Relaxed point defects in Ca3B2P4 (C2/c)

Each is one defect in a periodic cell, named by the atoms that it adds and removes. Nearby atoms may have rearranged, and its site needn't be the most stable one. Unless it was free, the lattice is the bulk crystal's, which may come from another functional.

One P vacancy (B12Ca18P23, charge +3), loosely relaxed in r2SCAN:
53
Lattice="-6.201 -4.596 5.8437 6.1354 -4.596 5.993 -0.0328 9.1919 5.9184" pbc="T T T"
Ca -0.019 0.978 1.475
P -1.952 0.681 3.557
Ca 0.075 -0.902 4.559
P -4.202 -3.916 5.29
B 3.644 -3.671 5.468
B -2.524 1.015 5.476
Ca 1.411 3.599 5.763
P 1.669 -2.966 5.883
Ca -1.577 -3.446 6.025
P 4.399 -1.778 6.048
P -1.721 2.881 6.007
Ca -1.621 5.756 6.112
P -2.01 -0.664 6.516
B 2.624 -1.507 6.72
Ca -0.219 1.081 7.551
P 1.865 -0.584 8.172
P -4.196 -5.195 8.275
B 3.647 -5.589 8.502
B -2.541 -0.915 8.477
B 3.613 3.561 8.462
Ca -4.67 1.215 8.573
B -3.576 -3.424 8.721
P -4.492 -1.708 8.749
P 1.691 2.831 8.726
Ca 1.48 5.781 8.719
P 1.693 -6.33 8.805
Ca 1.549 -3.501 8.761
P -1.774 -2.844 8.925
Ca -1.557 -5.783 8.997
P 4.439 1.708 9.006
P -1.696 6.371 8.987
Ca -1.658 3.506 9.079
Ca 4.515 -1.139 9.157
B 2.522 1.003 9.313
B -3.685 5.62 9.278
P -2.073 0.718 9.515
P 4.098 5.249 9.467
Ca -0.089 -1.034 10.385
P 1.928 0.64 11.216
B -2.61 0.991 11.42
Ca 1.525 -5.739 11.661
P 1.666 -2.871 11.711
P -4.532 1.755 11.704
Ca 1.51 3.363 11.658
P -1.793 2.855 11.94
Ca -1.868 -3.499 12.029
B -3.713 3.581 12.209
B 2.446 -1 12.27
P -2.12 -0.726 12.369
P 4.128 3.904 12.47
Ca -0.086 0.956 13.279
P 1.928 -0.645 14.209
Ca -0.095 -0.979 16.264

One P vacancy (B12Ca18P23, charge -3), loosely relaxed in r2SCAN:
53
Lattice="-6.201 -4.596 5.8437 6.1354 -4.596 5.993 -0.0328 9.1919 5.9184" pbc="T T T"
Ca -0.014 0.959 1.389
P -1.874 0.573 3.486
Ca 0.578 -0.369 4.692
P -4.217 -3.902 5.268
B -2.337 1.064 5.431
B 3.53 -3.612 5.517
Ca 1.45 3.527 5.658
Ca -1.507 -3.377 5.93
P 1.569 -2.894 5.919
P -1.109 2.627 5.857
P 4.294 -1.759 6.084
P -1.866 -0.653 6.436
B 2.339 -1.168 6.718
Ca 0.145 0.866 7.644
P -4.162 -5.179 8.22
B -2.473 -0.954 8.353
B 3.618 -5.649 8.459
B 3.592 3.588 8.486
P -4.482 -1.652 8.627
P 2.035 -0.784 8.639
Ca -4.669 1.151 8.634
P 1.63 -6.323 8.822
Ca 1.626 -3.458 8.763
P 1.698 2.896 8.809
Ca -1.683 3.435 8.769
Ca 1.34 5.897 8.769
P -1.727 -2.848 8.872
P 4.41 1.691 8.949
P -1.777 6.293 8.866
Ca -1.565 -5.709 9.006
Ca 4.725 -1.218 9.048
B -3.672 -3.458 9.173
B -3.746 5.588 9.265
P -2.009 0.663 9.445
B 2.483 1.003 9.436
P 4.04 5.289 9.499
Ca -0.102 -1.199 10.531
P 1.759 0.701 11.301
B -2.591 0.977 11.362
Ca 1.607 -5.641 11.71
P -4.536 1.73 11.687
Ca 1.378 3.433 11.702
Ca -2.421 -3.623 11.787
P 1.889 -2.799 11.817
P -1.786 2.873 11.839
Ca 4.376 0.953 11.959
B -3.726 3.606 12.186
B 2.068 -0.891 12.38
P -2.127 -0.733 12.385
P 4.046 3.869 12.424
Ca -0.14 0.94 13.3
P 1.788 -0.658 14.302
Ca -0.161 -1.034 16.296

One P vacancy (B12Ca18P23, charge +1), loosely relaxed in r2SCAN:
53
Lattice="-6.201 -4.596 5.8437 6.1354 -4.596 5.993 -0.0328 9.1919 5.9184" pbc="T T T"
Ca -0.012 0.995 1.435
P -1.909 0.668 3.53
Ca 0.219 -0.803 4.572
P -4.203 -3.901 5.268
B 3.609 -3.626 5.492
B -2.466 1.01 5.456
Ca 1.367 3.582 5.736
P 1.642 -2.949 5.894
Ca -1.562 -3.431 6.018
P -1.649 2.874 5.992
P 4.353 -1.74 6.064
Ca -1.627 5.748 6.079
P -1.975 -0.679 6.487
B 2.463 -1.325 6.642
Ca -0.048 0.973 7.536
P -4.205 -5.209 8.238
B -2.527 -0.931 8.441
P 1.92 -0.719 8.412
B 3.669 -5.6 8.489
B 3.593 3.575 8.471
Ca -4.644 1.178 8.595
P -4.5 -1.683 8.707
P 1.675 2.852 8.72
Ca 1.447 5.795 8.71
P 1.71 -6.335 8.804
Ca 1.609 -3.491 8.751
B -3.644 -3.45 8.883
P -1.797 -2.86 8.945
Ca -1.579 -5.751 9.032
P 4.404 1.709 8.985
Ca -1.59 3.481 9.021
P -1.68 6.365 8.972
Ca 4.595 -1.149 9.084
B 2.486 0.981 9.349
B -3.662 5.616 9.271
P -2.016 0.694 9.485
P 4.083 5.27 9.48
Ca -0.093 -1.127 10.461
P 1.909 0.639 11.255
B -2.598 0.993 11.389
Ca 1.498 -5.693 11.684
P -4.525 1.755 11.676
Ca 1.488 3.396 11.66
P 1.762 -2.878 11.756
P -1.782 2.868 11.917
Ca -2.319 -3.552 12.004
B -3.717 3.599 12.193
B 2.492 -1.011 12.286
P -2.129 -0.714 12.375
P 4.117 3.916 12.452
Ca -0.1 0.971 13.297
P 1.946 -0.656 14.217
Ca -0.098 -0.992 16.245

One P vacancy (B12Ca18P23, charge -1), loosely relaxed in r2SCAN:
53
Lattice="-6.201 -4.596 5.8437 6.1354 -4.596 5.993 -0.0328 9.1919 5.9184" pbc="T T T"
Ca 0.12 1.042 1.629
P 1.975 -0.839 2.401
P -1.985 0.683 3.54
Ca -0.006 -1.055 4.435
P -4.235 -3.883 5.32
P 1.982 0.516 5.393
B -2.547 1.035 5.449
B 3.684 -3.616 5.583
P 1.725 -2.9 5.918
P -1.817 2.886 5.988
Ca -1.518 5.702 6.035
Ca -1.626 -3.423 6.131
P 4.478 -1.758 6.164
B 2.501 -1.078 6.504
P -2.012 -0.616 6.481
Ca 0.001 1.122 7.344
B -2.554 -0.833 8.361
P 1.879 -0.674 8.379
B 3.632 -5.585 8.511
B 3.575 3.592 8.527
Ca -4.662 1.258 8.553
Ca 1.53 5.606 8.561
P 1.666 -6.285 8.844
Ca 1.546 -3.432 8.786
P 1.659 2.848 8.925
P -2.106 -2.772 8.95
P 4.383 1.739 9.03
Ca -1.597 3.489 9.049
P -1.781 6.322 8.955
Ca -1.628 -5.749 9.102
Ca 4.452 -1.124 9.105
B -3.718 -3.889 9.348
B -3.728 5.64 9.299
P -2.023 0.752 9.435
B 2.43 1.008 9.403
P 4.122 5.269 9.545
Ca -0.135 -0.995 10.355
Ca -4.18 -1.425 10.492
P 1.898 0.693 11.321
B -2.604 1.039 11.382
P -4.553 1.715 11.612
P 1.605 -2.835 11.725
Ca 1.499 -5.691 11.75
Ca 1.561 3.473 11.76
P -1.806 2.91 11.926
Ca -1.647 -3.477 12.021
B -3.776 3.577 12.219
B 2.396 -0.971 12.31
P -2.151 -0.668 12.415
P 4.205 3.922 12.531
Ca -0.13 1.011 13.313
P 1.888 -0.62 14.259
Ca -0.09 -0.976 16.305

One P vacancy (B12Ca18P23, charge +2, atomic moments summing to 0.3 μB), relaxed in r2SCAN:
53
Lattice="-6.201 -4.596 5.8437 6.1354 -4.596 5.993 -0.0328 9.1919 5.9184" pbc="T T T"
Ca -0.012 0.984 1.44
P -1.92 0.679 3.531
Ca 0.178 -0.805 4.587
P -4.203 -3.903 5.273
B 3.622 -3.654 5.469
B -2.468 1.014 5.46
Ca 1.366 3.595 5.726
P 1.647 -2.98 5.907
Ca -1.563 -3.435 6.011
P -1.666 2.886 5.999
P 4.363 -1.767 6.058
Ca -1.616 5.752 6.098
P -1.977 -0.675 6.498
B 2.566 -1.5 6.743
Ca -0.121 1.041 7.545
P -4.203 -5.198 8.253
P 1.885 -0.675 8.316
B 3.665 -5.592 8.493
B -2.529 -0.914 8.452
B 3.61 3.571 8.464
Ca -4.652 1.203 8.575
P -4.508 -1.68 8.691
P 1.703 2.834 8.723
Ca 1.453 5.791 8.706
P 1.707 -6.335 8.805
Ca 1.583 -3.517 8.776
B -3.621 -3.424 8.79
P -1.803 -2.846 8.941
Ca -1.564 -5.763 9.007
P 4.434 1.707 8.986
P -1.677 6.374 8.983
Ca 4.584 -1.138 9.121
Ca -1.615 3.499 9.051
B 2.522 0.992 9.338
B -3.663 5.618 9.271
P -2.034 0.707 9.498
P 4.09 5.266 9.467
Ca -0.105 -1.108 10.454
P 1.922 0.631 11.232
B -2.605 0.999 11.401
Ca 1.522 -5.704 11.678
P 1.755 -2.871 11.723
P -4.526 1.759 11.686
Ca 1.496 3.374 11.656
P -1.783 2.868 11.927
Ca -2.365 -3.535 12.057
B -3.713 3.595 12.197
B 2.49 -1.005 12.276
P -2.127 -0.712 12.37
P 4.12 3.911 12.455
Ca -0.094 0.967 13.284
P 1.942 -0.648 14.209
Ca -0.092 -0.987 16.248

One P vacancy (B12Ca18P23, charge -2, atomic moments summing to 0.3 μB), relaxed in r2SCAN:
53
Lattice="-6.201 -4.596 5.8437 6.1354 -4.596 5.993 -0.0328 9.1919 5.9184" pbc="T T T"
Ca 0.153 1.059 1.678
P 1.98 -0.844 2.39
P -1.992 0.695 3.534
Ca -0.001 -1.05 4.419
P -4.23 -3.882 5.33
P 1.994 0.516 5.384
B -2.547 1.024 5.447
B 3.666 -3.615 5.574
P 1.708 -2.902 5.919
P -1.822 2.888 5.989
Ca -1.525 5.703 6.038
Ca -1.609 -3.423 6.121
P 4.479 -1.787 6.149
B 2.506 -1.075 6.499
P -1.994 -0.619 6.459
Ca -0.008 1.116 7.329
B -2.534 -0.843 8.353
P 1.864 -0.671 8.376
B 3.624 -5.582 8.519
B 3.544 3.598 8.52
Ca -4.642 1.224 8.57
Ca 1.522 5.611 8.57
Ca 1.514 -3.442 8.805
P 1.658 -6.289 8.87
P 1.628 2.861 8.924
P -2.04 -2.788 8.957
P 4.354 1.768 9.03
Ca -1.593 3.485 9.041
P -1.78 6.32 8.955
Ca -1.638 -5.741 9.094
Ca 4.445 -1.099 9.094
B -3.682 -3.884 9.337
B -3.727 5.637 9.308
P -2.003 0.757 9.425
B 2.412 1.023 9.407
P 4.107 5.27 9.544
Ca -0.144 -0.995 10.343
Ca -4.163 -1.453 10.441
P 1.893 0.691 11.33
B -2.607 1.037 11.367
P -4.555 1.71 11.616
P 1.605 -2.834 11.74
Ca 1.492 -5.671 11.822
Ca 1.561 3.473 11.767
P -1.799 2.907 11.912
Ca -1.635 -3.482 12.013
B -3.769 3.578 12.215
B 2.403 -0.971 12.317
P -2.158 -0.669 12.402
P 4.209 3.931 12.542
Ca -0.142 1.008 13.319
P 1.881 -0.629 14.264
Ca -0.087 -0.97 16.313

One Ca vacancy (B12Ca17P24, charge -2), loosely relaxed in r2SCAN:
53
Lattice="-6.201 -4.596 5.8437 6.1354 -4.596 5.993 -0.0328 9.1919 5.9184" pbc="T T T"
P -2.083 0.679 3.516
Ca -0.034 -0.885 4.256
P -4.121 -3.932 5.282
P 1.944 0.703 5.345
B -2.626 0.981 5.434
B 3.636 -3.59 5.563
P 1.647 -2.848 5.849
Ca 1.533 3.46 5.812
P -1.779 2.874 5.944
Ca -1.518 -3.396 6.007
P 4.39 -1.711 6.018
Ca -1.613 5.768 6.002
B 2.469 -0.986 6.36
P -2.087 -0.675 6.437
Ca -0.043 0.949 7.358
P -4.258 -5.202 8.166
P 1.994 -0.676 8.331
B -2.557 -0.989 8.407
B 3.603 -5.585 8.492
B 3.624 3.59 8.489
Ca -4.671 1.159 8.7
Ca 1.508 5.81 8.747
Ca 1.488 -3.463 8.786
P -4.48 -1.695 8.783
P 1.661 2.883 8.815
P 1.675 -6.34 8.868
P -1.752 -2.866 8.917
Ca 4.744 -1.366 8.923
P -1.717 6.315 8.884
Ca -1.677 -5.727 8.979
P 4.428 1.717 9.027
Ca -1.577 3.463 8.989
B -3.739 -3.579 9.231
B -3.653 5.579 9.274
P -2.014 0.694 9.424
B 2.486 1.005 9.357
P 4.127 5.272 9.523
Ca -0.056 -1.004 10.355
P 1.905 0.675 11.286
B -2.528 1.009 11.366
P -4.478 1.713 11.697
Ca 1.545 3.47 11.722
P 1.58 -2.906 11.798
Ca 1.301 -5.961 11.863
P -1.725 2.878 11.899
Ca -1.629 -3.466 11.974
B -3.679 3.604 12.215
B 2.413 -1.013 12.312
P -2.025 -0.677 12.399
P 4.147 3.972 12.528
Ca -0.049 0.994 13.357
P 1.921 -0.69 14.26
Ca -0.074 -0.892 16.452

One B vacancy (B11Ca18P24, charge -3), relaxed in r2SCAN:
53
Lattice="-6.201 -4.596 5.8437 6.1354 -4.596 5.993 -0.0328 9.1919 5.9184" pbc="T T T"
Ca 0.06 1.028 1.505
P 1.674 -0.961 2.141
P -1.975 0.683 3.509
Ca 0.084 -1.025 4.368
P -4.215 -3.949 5.235
B -2.53 0.996 5.434
P 2.034 0.53 5.462
Ca 1.636 3.271 5.506
B 3.626 -3.577 5.59
P 1.691 -2.889 5.946
P -1.715 2.851 5.996
Ca -1.509 5.731 6.026
Ca -1.61 -3.469 6.172
P 4.433 -1.743 6.192
P -2.001 -0.683 6.444
B 2.467 -1.022 6.615
Ca 0.073 0.882 7.42
B -2.596 -1.084 8.397
B 3.674 -5.594 8.483
P -4.66 -1.441 8.531
P 2.048 -0.702 8.549
B 3.59 3.637 8.53
Ca 1.449 5.578 8.509
Ca -4.656 1.262 8.567
P 1.756 -6.278 8.815
Ca 1.439 -3.404 8.796
P 1.662 2.843 8.847
P -1.44 -2.772 8.925
P -1.715 6.284 8.917
P 4.418 1.783 9.023
Ca -1.63 3.419 9.003
Ca 4.736 -1.141 9.089
B -3.681 5.628 9.244
Ca -2.267 -5.475 9.322
P -2.031 0.645 9.391
B 2.502 1.031 9.424
P 4.07 5.344 9.552
Ca -0.031 -0.929 10.441
B -2.584 0.971 11.307
P 1.969 0.732 11.36
P -4.592 1.564 11.463
Ca 1.49 -5.721 11.697
P 1.676 -2.831 11.742
Ca 1.541 3.499 11.714
P -1.868 2.85 11.862
Ca -1.584 -3.436 11.971
B -3.868 3.432 12.094
B 2.474 -0.977 12.303
P -2.049 -0.647 12.442
P 4.157 3.924 12.47
Ca -0.152 1.183 13.43
P 1.886 -0.598 14.207
Ca -0.119 -0.961 16.258

One B vacancy (B11Ca18P24, charge -2, atomic moments summing to 0.5 μB), loosely relaxed in r2SCAN:
53
Lattice="-6.201 -4.596 5.8437 6.1354 -4.596 5.993 -0.0328 9.1919 5.9184" pbc="T T T"
Ca 0.048 1.041 1.523
P 1.594 -1.129 2.019
P -1.983 0.695 3.511
Ca 0.028 -1.016 4.381
P -4.183 -3.899 5.24
P 2.013 0.509 5.381
B -2.537 1.004 5.441
Ca 1.654 3.286 5.516
B 3.625 -3.587 5.574
P 1.677 -2.905 5.901
P -1.715 2.862 5.996
Ca -1.52 5.737 6.046
Ca -1.554 -3.432 6.155
P 4.429 -1.748 6.154
B 2.468 -1.031 6.544
P -2.023 -0.673 6.462
Ca 0.038 0.896 7.399
B -2.619 -1.083 8.419
B 3.673 -5.583 8.484
P -4.686 -1.433 8.541
P 2.032 -0.701 8.487
B 3.619 3.617 8.531
Ca -4.695 1.295 8.574
Ca 1.418 5.487 8.736
P 1.758 -6.276 8.816
Ca 1.427 -3.406 8.779
P 1.692 2.798 8.841
P -1.465 -2.79 8.904
P -1.703 6.291 8.926
P 4.457 1.774 9.027
Ca -1.656 3.401 8.999
Ca 4.703 -1.131 9.091
B -3.661 5.647 9.25
Ca -2.281 -5.518 9.252
P -2.082 0.652 9.43
B 2.525 1.006 9.407
P 4.083 5.333 9.543
Ca -0.042 -0.93 10.407
P 1.971 0.716 11.342
B -2.567 0.982 11.377
P -4.539 1.645 11.617
Ca 1.483 -5.693 11.697
P 1.675 -2.818 11.74
Ca 1.553 3.459 11.748
Ca -1.606 -3.442 11.947
P -1.808 2.878 11.868
B -3.74 3.556 12.041
B 2.47 -0.976 12.309
P -2.033 -0.659 12.45
P 4.163 3.93 12.475
Ca -0.131 1.157 13.424
P 1.895 -0.589 14.222
Ca -0.104 -0.935 16.292

One interstitial P atom (B12Ca18P25, charge +1), loosely relaxed in r2SCAN:
55
Lattice="-6.201 -4.596 5.8437 6.1354 -4.596 5.993 -0.0328 9.1919 5.9184" pbc="T T T"
Ca -0.046 0.976 1.436
P -2.044 0.674 3.483
Ca -0.07 -1.009 4.395
P -4.225 -3.884 5.252
P 1.899 0.7 5.337
B -2.551 0.913 5.412
B 3.642 -3.61 5.513
Ca 1.676 3.521 5.569
P 1.694 -2.839 5.802
P -1.918 2.793 5.901
Ca -1.604 -3.431 6.094
P 4.409 -1.712 6.054
Ca -1.458 5.658 6.197
B 2.468 -0.977 6.345
P -2.069 -0.708 6.463
Ca -0.141 0.997 7.374
P 0.24 3.598 8.037
P -4.226 -5.207 8.228
P 1.961 -0.642 8.285
B -2.598 -0.997 8.407
B 3.551 -5.594 8.464
B 3.818 3.593 8.468
P -4.555 -1.726 8.643
Ca -4.721 1.14 8.588
Ca 1.493 -3.419 8.68
Ca 1.632 5.865 8.667
P 1.595 -6.27 8.784
P 2.043 2.842 8.879
Ca -1.591 -5.688 9.048
P -1.783 -2.83 8.957
Ca 4.607 -1.161 9.043
P 4.543 1.672 9.019
P -1.886 6.369 8.958
B -3.823 5.644 9.212
B -3.745 -3.556 9.258
B 2.589 0.936 9.337
P -2.078 0.666 9.436
Ca -2.089 3.449 9.381
Ca -0.03 -0.95 10.328
P 2 0.706 11.264
B -2.534 1.039 11.406
Ca 1.438 -5.737 11.648
P -4.442 1.808 11.641
P 1.693 -2.842 11.714
Ca 1.436 3.495 11.697
Ca -1.682 -3.445 11.969
P -1.754 2.9 12.044
B -3.72 3.647 12.208
B 2.369 -0.959 12.29
P -1.979 -0.666 12.38
P 4.075 3.894 12.447
Ca -0.104 1.072 13.299
P 1.735 -0.645 14.154
P -1.992 0.707 15.367
Ca -0.083 -1.018 16.298

One interstitial P atom (B12Ca18P25, charge +3), loosely relaxed in r2SCAN:
55
Lattice="-6.201 -4.596 5.8437 6.1354 -4.596 5.993 -0.0328 9.1919 5.9184" pbc="T T T"
Ca -0.049 0.984 1.437
P -2.026 0.66 3.486
Ca -0.058 -1.061 4.41
P -4.236 -3.909 5.269
P 1.872 0.683 5.34
B -2.534 0.857 5.414
B 3.695 -3.618 5.512
Ca 1.692 3.499 5.566
P 1.728 -2.858 5.79
P -1.976 2.754 5.902
Ca -1.611 -3.462 6.118
P 4.383 -1.732 6.061
Ca -1.502 5.617 6.192
B 2.436 -0.982 6.344
P -2.052 -0.739 6.476
Ca -0.142 1.001 7.388
P 0.236 3.645 8.058
P -4.267 -5.224 8.239
P 1.938 -0.654 8.277
B 3.634 -5.539 8.416
B -2.581 -1.028 8.413
B 3.837 3.596 8.486
Ca -4.709 1.101 8.577
Ca 1.776 5.843 8.62
Ca 1.497 -3.421 8.664
P -4.551 -1.748 8.656
P 1.721 -6.351 8.788
P 2.032 2.858 8.872
P -1.815 -2.866 8.965
P 4.514 1.673 9.019
P -2.003 6.374 8.963
Ca -1.645 -5.692 9.067
Ca 4.581 -1.166 9.058
B -3.9 5.535 9.228
B -3.791 -3.575 9.266
B 2.549 0.927 9.325
P -2.076 0.624 9.44
Ca -2.126 3.381 9.4
Ca -0.048 -0.996 10.315
P 1.962 0.706 11.239
B -2.485 0.975 11.407
P -4.377 1.81 11.615
Ca 1.465 -5.75 11.656
P 1.739 -2.847 11.681
Ca 1.47 3.492 11.655
Ca -1.719 -3.476 11.978
P -1.813 2.855 12.081
B -3.773 3.657 12.238
B 2.338 -0.941 12.261
P -1.959 -0.695 12.391
P 4.1 3.876 12.429
Ca -0.086 1.055 13.283
P 1.732 -0.689 14.133
P -1.916 0.694 15.392
Ca -0.065 -1.082 16.294

One interstitial P atom (B12Ca18P25, charge -1), loosely relaxed in r2SCAN:
55
Lattice="-6.201 -4.596 5.8437 6.1354 -4.596 5.993 -0.0328 9.1919 5.9184" pbc="T T T"
Ca -0.042 1.134 1.563
P -2.013 0.633 3.556
Ca 0.036 -1.004 4.408
P -4.227 -3.926 5.27
P 2.047 0.65 5.347
B 3.573 -3.63 5.496
B -2.483 1.011 5.509
Ca 1.535 3.453 5.462
P 1.621 -2.929 5.816
Ca -4.586 -1.145 5.793
P 4.312 -1.819 6.017
Ca -1.626 -3.443 6.097
Ca -1.547 5.764 6.066
P -1.742 2.887 6.159
B 2.425 -1.052 6.35
P -1.893 -0.667 6.462
Ca -0.016 1.076 7.351
P -4.173 -5.315 8.232
P 1.786 -0.672 8.233
B -2.243 -1.05 8.43
B 3.591 -5.612 8.516
P -3.908 -2.036 8.49
B 3.542 3.581 8.473
Ca -4.404 1.354 8.571
Ca 1.503 5.714 8.649
Ca 1.498 -3.5 8.691
P -5.703 -0.93 8.65
P 1.632 -6.323 8.844
P 1.593 2.895 8.793
P -1.751 6.328 8.945
P -1.506 -3.009 8.987
P 4.295 1.757 9.041
Ca -1.54 -5.834 9.056
Ca -1.549 3.482 9.07
B -3.498 -3.761 9.314
B 2.358 1.032 9.304
B -3.706 5.638 9.273
Ca 4.06 -1.184 9.466
P -1.906 0.659 9.481
P 4.081 5.229 9.491
Ca -0.003 -1.054 10.41
P 1.932 0.692 11.277
B -2.539 0.979 11.384
P -4.489 1.746 11.63
P 1.727 -2.842 11.729
Ca 1.523 3.443 11.678
P -1.761 2.87 11.916
Ca -1.524 -3.599 12.152
B -3.699 3.588 12.214
B 2.454 -0.979 12.314
P -2.092 -0.729 12.389
P 4.125 3.925 12.508
Ca -0.112 0.965 13.292
P 1.921 -0.584 14.241
Ca -0.122 -0.996 16.271

One interstitial Ca atom (B12Ca19P24, charge +2), loosely relaxed in r2SCAN:
55
Lattice="-6.201 -4.596 5.8437 6.1354 -4.596 5.993 -0.0328 9.1919 5.9184" pbc="T T T"
Ca 0.003 1.19 1.479
P -1.98 0.629 3.495
Ca 0.006 -0.963 4.608
P -4.268 -3.948 5.302
P 1.972 0.715 5.393
B -2.536 0.989 5.434
B 3.654 -3.541 5.516
P 1.72 -2.871 5.846
Ca 1.491 3.459 5.795
P 4.422 -1.688 6.042
P -1.787 2.851 5.955
Ca -1.641 -3.447 6.099
B 2.485 -0.97 6.38
P -2.015 -0.67 6.504
Ca -0.038 1.024 7.431
Ca -0.048 7.337 7.445
P -4.142 -5.215 8.312
P 1.932 -0.678 8.297
B -2.543 -0.985 8.432
B 3.55 -5.603 8.465
B 3.671 3.582 8.49
Ca -4.626 1.095 8.58
Ca 1.533 -3.44 8.725
P 1.63 -6.34 8.792
P -4.484 -1.699 8.777
P 1.704 2.872 8.84
P -1.768 -2.87 8.942
Ca 1.801 5.615 8.942
Ca -1.497 -5.733 9.021
P 4.391 1.699 8.999
Ca -1.593 3.447 8.998
P -1.893 6.283 8.979
Ca 4.537 -1.15 9.074
B -3.687 -3.53 9.321
B 2.434 0.99 9.317
B -3.805 5.561 9.274
P -2.026 0.695 9.444
Ca -0.114 -1.062 10.302
P 1.78 0.648 11.209
B -2.496 0.984 11.378
Ca 1.541 -5.727 11.647
P 1.641 -2.894 11.718
P -4.417 1.695 11.696
Ca 1.38 3.435 11.72
Ca 4.263 0.999 11.866
P -1.767 2.879 11.909
Ca -1.591 -3.452 11.968
B -3.687 3.609 12.248
B 2.379 -1.033 12.251
P -2.047 -0.701 12.39
P 4.049 3.951 12.412
Ca -0.078 0.951 13.286
P 1.903 -0.713 14.198
P -1.921 0.665 15.396
Ca -0.033 -1.082 16.154

One interstitial Ca atom (B12Ca19P24, charge +1, atomic moments summing to 0.3 μB), loosely relaxed in r2SCAN:
55
Lattice="-6.201 -4.596 5.8437 6.1354 -4.596 5.993 -0.0328 9.1919 5.9184" pbc="T T T"
Ca -0.002 1.169 1.476
P -1.985 0.628 3.491
Ca 0.011 -0.972 4.601
P -4.262 -3.961 5.316
P 1.968 0.726 5.397
B -2.54 0.992 5.425
B 3.677 -3.534 5.509
P 1.756 -2.847 5.841
Ca 1.459 3.468 5.816
P -1.778 2.855 5.949
P 4.444 -1.68 6.023
Ca -1.623 -3.47 6.132
B 2.498 -0.954 6.369
P -2.023 -0.67 6.497
Ca -0.04 1.013 7.427
Ca -0.041 7.308 7.439
P -4.14 -5.226 8.31
P 1.937 -0.678 8.29
B -2.554 -0.976 8.431
B 3.55 -5.615 8.47
B 3.669 3.584 8.493
Ca -4.614 1.098 8.587
Ca 1.513 -3.463 8.685
P 1.618 -6.362 8.799
P -4.505 -1.696 8.777
P 1.682 2.882 8.856
Ca 1.832 5.641 8.936
Ca -1.436 -5.703 8.952
P -1.803 -2.853 8.953
P 4.382 1.701 9.002
Ca -1.552 3.459 8.993
P -1.878 6.281 9.011
Ca 4.539 -1.151 9.072
B -3.709 -3.522 9.327
B 2.424 0.994 9.317
B -3.792 5.562 9.296
P -2.029 0.7 9.432
Ca -0.129 -1.059 10.292
P 1.766 0.651 11.205
B -2.498 0.982 11.363
Ca 1.533 -5.744 11.641
P 1.636 -2.893 11.714
P -4.408 1.683 11.678
Ca 1.329 3.471 11.776
Ca 4.222 1.025 11.899
P -1.749 2.858 11.898
Ca -1.608 -3.446 11.965
B 2.373 -1.033 12.253
B -3.676 3.592 12.251
P -2.065 -0.708 12.384
P 4.045 3.945 12.42
Ca -0.075 0.932 13.287
P 1.924 -0.717 14.21
P -1.903 0.666 15.393
Ca -0.029 -1.086 16.167

One interstitial B atom (B13Ca18P24, charge +3), relaxed in r2SCAN:
55
Lattice="-6.201 -4.596 5.8437 6.1354 -4.596 5.993 -0.0328 9.1919 5.9184" pbc="T T T"
Ca -0.007 1.183 1.515
P 1.827 -0.739 2.209
P -2.013 0.65 3.571
Ca 0.07 -0.941 4.502
P -4.142 -3.944 5.24
P 1.988 0.712 5.385
B 3.774 -3.559 5.534
B -2.56 0.987 5.483
Ca 1.5 3.514 5.774
P 1.801 -2.913 5.892
Ca -1.456 -3.449 6.046
P 4.456 -1.7 6.046
P -1.835 2.855 6.021
P 1.206 6.49 6.167
B 2.503 -0.998 6.382
P -2.012 -0.69 6.49
Ca -0.052 1.033 7.39
B -0.011 7.486 7.416
P 1.917 -0.682 8.289
B -2.562 -1.044 8.409
B 3.667 3.611 8.515
B 3.631 -5.668 8.622
Ca -4.775 1.125 8.622
P -1.257 6.516 8.66
P 1.71 -6.385 8.803
Ca 1.512 -3.484 8.755
P -4.508 -1.698 8.763
P 1.717 2.855 8.796
P -1.866 -2.93 8.893
Ca 1.567 5.638 8.885
Ca -1.737 -5.742 9.023
P 4.411 1.731 9
Ca -1.582 3.515 9.034
Ca 4.479 -1.148 9.128
B -3.835 -3.565 9.279
B 2.446 0.99 9.31
P -2.103 0.684 9.446
Ca -0.094 -1.057 10.275
P 1.836 0.668 11.221
B -2.11 0.894 11.34
Ca 1.539 -5.725 11.649
Ca 1.662 3.428 11.682
P 1.599 -2.88 11.757
Ca 4.451 1.044 11.939
P -1.811 2.819 11.879
Ca -1.577 -3.481 11.98
B -3.716 3.487 12.09
B 2.353 -0.999 12.244
P -2.052 -0.698 12.389
P 4.284 3.863 12.66
Ca -0.062 1.032 13.284
P 1.904 -0.707 14.224
B 1.964 0.899 15.258
P -2.01 0.705 15.354
Ca -0.15 -0.978 16.279

One interstitial B atom (B13Ca18P24, charge +2, atomic moments summing to 0.4 μB), relaxed in r2SCAN:
55
Lattice="-6.201 -4.596 5.8437 6.1354 -4.596 5.993 -0.0328 9.1919 5.9184" pbc="T T T"
Ca -0.001 1.182 1.503
P 1.824 -0.724 2.232
P -2.007 0.652 3.552
Ca 0.069 -0.931 4.493
P -4.174 -3.944 5.266
P 1.994 0.713 5.39
B 3.773 -3.569 5.534
B -2.536 0.985 5.47
Ca 1.54 3.521 5.791
P 1.793 -2.915 5.9
Ca -1.493 -3.469 6.022
P 4.453 -1.699 6.039
P -1.802 2.853 6.003
P 1.211 6.504 6.181
B 2.503 -0.998 6.386
P -1.999 -0.695 6.482
Ca -0.043 1.035 7.398
B -0.021 7.498 7.418
P 1.923 -0.688 8.299
B -2.552 -1.033 8.405
B 3.659 3.601 8.508
B 3.616 -5.662 8.604
Ca -4.779 1.121 8.632
P -1.275 6.519 8.65
P 1.713 -6.397 8.814
Ca 1.507 -3.485 8.768
P -4.512 -1.696 8.77
P 1.712 2.849 8.816
P -1.858 -2.927 8.885
Ca 1.541 5.631 8.892
Ca -1.735 -5.742 9.004
P 4.411 1.725 8.996
Ca -1.657 3.519 9
Ca 4.489 -1.151 9.121
B -3.834 -3.567 9.278
B 2.449 0.985 9.326
P -2.094 0.686 9.424
Ca -0.097 -1.027 10.299
P 1.862 0.658 11.246
B -2.105 0.895 11.338
Ca 1.557 -5.727 11.649
Ca 1.654 3.417 11.702
P 1.615 -2.886 11.76
Ca 4.48 1.048 11.924
P -1.815 2.811 11.86
Ca -1.562 -3.475 11.978
B -3.724 3.507 12.11
B 2.376 -1.015 12.262
P -2.03 -0.702 12.398
P 4.282 3.876 12.645
Ca -0.067 1.035 13.293
P 1.856 -0.728 14.213
P -2.035 0.706 15.346
B 1.958 0.883 15.261
Ca -0.133 -0.954 16.26
